Relaxed structures: F-43m ScNiBi(110) on F-43m GaP(110)

3 cells of ScNiBi(110) on 4 of GaP(110), with [1-1-2] along [1-10]; the film is strained by +1.3% and +1.3% in the plane and −0.8% along its normal. The learned potential PET-MAD placed the film on the substrate, for up to three pairs of terminations. DFT then relaxed up to 6 Å on each side of the interface, with the rest of the substrate held and the rest of the film rigid, and the same atoms of each slab alone.

The interface (33 Bi, 40 Ga, 33 Ni, 40 P and 33 Sc atoms), relaxed in r2SCAN+rVV10:
179
Lattice="7.6854 0 0 0 10.8689 0 0 0 56" pbc="T T F"
P 3.837 1.202 7.228
P 7.679 1.202 7.228
P 3.837 6.637 7.228
P 7.679 6.637 7.228
Ga 1.916 2.338 7.828
Ga 5.758 2.338 7.828
Ga 1.916 7.773 7.828
Ga 5.758 7.773 7.828
Ga -0.001 0.001 9.277
Ga 3.842 0.001 9.277
Ga -0.001 5.435 9.277
Ga 3.842 5.435 9.277
P 1.919 4.078 9.363
P 5.762 4.078 9.363
P 1.919 9.512 9.363
P 5.762 9.512 9.363
P -0.001 1.336 11.255
P 3.842 1.336 11.255
Ga 1.922 2.704 11.292
Ga 5.765 2.704 11.292
P -0.001 6.77 11.255
P 3.842 6.77 11.255
Ga 1.922 8.138 11.292
Ga 5.765 8.138 11.292
Ga 0 0 13.191
Ga 3.843 0 13.191
P 1.921 4.076 13.191
P 5.764 4.076 13.191
Ga 0 5.434 13.191
Ga 3.843 5.434 13.191
P 1.921 9.51 13.191
P 5.764 9.51 13.191
P 0 1.359 15.112
P 3.843 1.359 15.112
Ga 1.921 2.717 15.112
Ga 5.764 2.717 15.112
P 0 6.793 15.112
P 3.843 6.793 15.112
Ga 1.921 8.152 15.112
Ga 5.764 8.152 15.112
Ga 0 0 17.033
Ga 3.843 0 17.033
P 1.921 4.076 17.033
P 5.764 4.076 17.033
Ga 0 5.434 17.033
Ga 3.843 5.434 17.033
P 1.921 9.51 17.033
P 5.764 9.51 17.033
P 0 1.359 18.955
P 3.843 1.359 18.955
Ga 1.921 2.717 18.955
Ga 5.764 2.717 18.955
P 0 6.793 18.955
P 3.843 6.793 18.955
Ga 1.921 8.152 18.955
Ga 5.764 8.152 18.955
Ga 0.049 5.385 20.847
Ga 3.854 0.009 20.884
Ga 7.659 0.017 20.881
P 1.937 3.996 20.907
P 5.744 4.117 20.879
Ga 3.791 5.427 20.862
P 1.913 9.548 20.899
P 5.758 9.495 20.86
Ga 5.808 7.972 22.648
P 0.094 6.742 22.728
P 7.59 1.47 22.77
P 3.783 6.785 22.767
P 3.899 1.339 22.858
Ga 1.929 2.654 22.88
Ga 5.7 2.874 22.868
Ga 1.923 8.239 22.864
Ga 7.446 10.821 24.479
P 5.89 9.076 24.628
Ga 4.099 10.62 24.592
Ga 3.736 5.503 24.737
P 1.926 3.966 24.836
P 1.842 9.729 24.804
P 5.684 4.117 24.915
Ga 0.056 5.735 24.851
Sc 0.216 8.922 26.627
Sc 3.258 2.209 26.737
Ni 3.136 10.251 26.693
Bi 5.85 0.488 26.933
Ni 5.744 3.107 26.919
Bi 3.11 7.37 26.904
Sc 5.759 5.759 26.954
Ni 0.552 6.484 27.051
Bi 0.547 3.875 27.277
Bi 1.907 0.169 28.912
Sc 4.462 9.258 28.966
Ni 7.005 10.155 29.049
Ni 2.009 2.866 29.105
Bi 4.506 3.85 29.114
Ni 4.477 6.574 29.121
Sc 7.069 1.96 29.216
Sc 1.994 5.671 29.181
Bi 7.022 7.467 29.163
Bi 5.742 0.171 31.249
Sc 3.216 1.977 31.237
Sc 0.656 9.292 31.223
Ni 3.19 10.173 31.197
Ni 5.78 2.898 31.282
Bi 0.654 3.833 31.266
Sc 5.763 5.635 31.278
Ni 0.659 6.548 31.296
Bi 3.21 7.491 31.273
Bi 1.921 0.205 33.421
Sc 7.053 2.012 33.42
Ni 1.932 2.917 33.419
Bi 4.483 3.828 33.421
Sc 1.929 5.635 33.42
Ni 4.493 6.54 33.419
Bi 7.045 7.451 33.421
Sc 4.491 9.258 33.42
Ni 7.055 10.162 33.419
Bi 5.764 0.205 35.595
Sc 3.21 2.012 35.594
Ni 5.774 2.917 35.592
Bi 0.64 3.828 35.595
Sc 5.772 5.635 35.594
Ni 0.651 6.54 35.592
Bi 3.202 7.451 35.595
Sc 0.648 9.258 35.594
Ni 3.212 10.162 35.592
Bi 1.921 0.205 37.768
Sc 7.053 2.012 37.767
Ni 1.932 2.917 37.766
Bi 4.483 3.828 37.768
Sc 1.929 5.635 37.767
Ni 4.493 6.54 37.766
Bi 7.045 7.451 37.768
Sc 4.491 9.258 37.767
Ni 7.055 10.162 37.766
Bi 5.764 0.205 39.941
Sc 3.21 2.012 39.941
Ni 5.774 2.917 39.939
Bi 0.64 3.828 39.941
Sc 5.772 5.635 39.941
Ni 0.651 6.54 39.939
Bi 3.202 7.451 39.941
Sc 0.648 9.258 39.941
Ni 3.212 10.162 39.939
Bi 1.921 0.205 42.115
Sc 7.053 2.012 42.114
Ni 1.932 2.917 42.112
Bi 4.483 3.828 42.115
Sc 1.929 5.635 42.114
Ni 4.493 6.54 42.112
Bi 7.045 7.451 42.115
Sc 4.491 9.258 42.114
Ni 7.055 10.162 42.112
Bi 5.761 0.208 44.28
Sc 3.211 2.01 44.266
Ni 5.78 2.912 44.26
Bi 0.637 3.83 44.28
Sc 5.772 5.633 44.266
Ni 0.656 6.535 44.26
Bi 3.199 7.454 44.28
Sc 0.649 9.256 44.266
Ni 3.218 10.158 44.26
Bi 1.903 0.216 46.418
Bi 4.465 3.839 46.418
Bi 7.027 7.462 46.418
Sc 7.049 2.011 46.49
Ni 1.925 2.92 46.453
Sc 1.925 5.634 46.49
Ni 4.487 6.543 46.453
Sc 4.487 9.257 46.49
Ni 7.049 10.165 46.453
Ni 5.853 2.857 48.416
Ni 0.73 6.48 48.416
Ni 3.291 10.103 48.416
Sc 3.304 1.942 48.48
Sc 5.866 5.565 48.48
Sc 0.742 9.188 48.48
Bi 5.799 0.178 48.791
Bi 0.675 3.801 48.791
Bi 3.237 7.424 48.791

The strained slab of F-43m ScNiBi(110) alone (33 Bi, 33 Ni and 33 Sc atoms), relaxed in r2SCAN+rVV10:
99
Lattice="7.6854 0 0 0 10.8689 0 0 0 35.84" pbc="T T F"
Bi 5.846 0.146 6.886
Bi 0.722 3.769 6.886
Bi 3.284 7.392 6.886
Sc 3.317 1.931 7.23
Sc 5.878 5.554 7.23
Sc 0.755 9.177 7.23
Ni 5.83 2.874 7.281
Ni 0.706 6.497 7.281
Ni 3.268 10.12 7.281
Sc 7.04 2.017 9.2
Ni 1.956 2.891 9.239
Sc 1.916 5.641 9.2
Ni 4.518 6.514 9.239
Sc 4.478 9.264 9.2
Ni 7.079 10.137 9.239
Bi 1.889 0.224 9.276
Bi 4.451 3.847 9.276
Bi 7.013 7.47 9.276
Bi 5.76 0.204 11.395
Sc 3.211 2.006 11.421
Ni 5.761 2.919 11.423
Bi 0.637 3.827 11.395
Sc 5.772 5.629 11.421
Ni 0.637 6.542 11.423
Bi 3.199 7.45 11.395
Sc 0.649 9.252 11.421
Ni 3.199 10.165 11.423
Bi 1.908 0.209 13.575
Sc 7.039 2.016 13.574
Ni 1.918 2.92 13.573
Bi 4.47 3.832 13.575
Sc 1.915 5.639 13.574
Ni 4.48 6.543 13.573
Bi 7.031 7.455 13.575
Sc 4.477 9.262 13.574
Ni 7.042 10.166 13.573
Bi 5.75 0.209 15.749
Sc 3.196 2.016 15.748
Ni 5.761 2.92 15.746
Bi 0.627 3.832 15.749
Sc 5.758 5.639 15.748
Ni 0.637 6.543 15.746
Bi 3.189 7.455 15.749
Sc 0.634 9.262 15.748
Ni 3.199 10.166 15.746
Bi 1.908 0.209 17.922
Sc 7.039 2.016 17.921
Ni 1.918 2.92 17.92
Bi 4.47 3.832 17.922
Sc 1.915 5.639 17.921
Ni 4.48 6.543 17.92
Bi 7.031 7.455 17.922
Sc 4.477 9.262 17.921
Ni 7.042 10.166 17.92
Bi 5.75 0.209 20.095
Sc 3.196 2.016 20.095
Ni 5.761 2.92 20.093
Bi 0.627 3.832 20.095
Sc 5.758 5.639 20.095
Ni 0.637 6.543 20.093
Bi 3.189 7.455 20.095
Sc 0.634 9.262 20.095
Ni 3.199 10.166 20.093
Bi 1.908 0.209 22.269
Sc 7.039 2.016 22.268
Ni 1.918 2.92 22.267
Bi 4.47 3.832 22.269
Sc 1.915 5.639 22.268
Ni 4.48 6.543 22.267
Bi 7.031 7.455 22.269
Sc 4.477 9.262 22.268
Ni 7.042 10.166 22.267
Bi 5.747 0.211 24.434
Sc 3.197 2.014 24.42
Ni 5.766 2.916 24.414
Bi 0.624 3.834 24.434
Sc 5.759 5.637 24.42
Ni 0.643 6.539 24.414
Bi 3.186 7.457 24.434
Sc 0.635 9.26 24.42
Ni 3.204 10.162 24.414
Bi 1.89 0.22 26.572
Sc 7.035 2.015 26.644
Ni 1.912 2.924 26.607
Bi 4.451 3.843 26.572
Sc 1.912 5.638 26.644
Ni 4.474 6.546 26.607
Bi 7.013 7.466 26.572
Sc 4.474 9.261 26.644
Ni 7.036 10.169 26.607
Sc 3.29 1.946 28.634
Ni 5.84 2.861 28.57
Sc 5.852 5.569 28.634
Ni 0.716 6.484 28.57
Sc 0.728 9.192 28.634
Ni 3.278 10.107 28.57
Bi 5.785 0.182 28.945
Bi 0.662 3.805 28.945
Bi 3.224 7.428 28.945
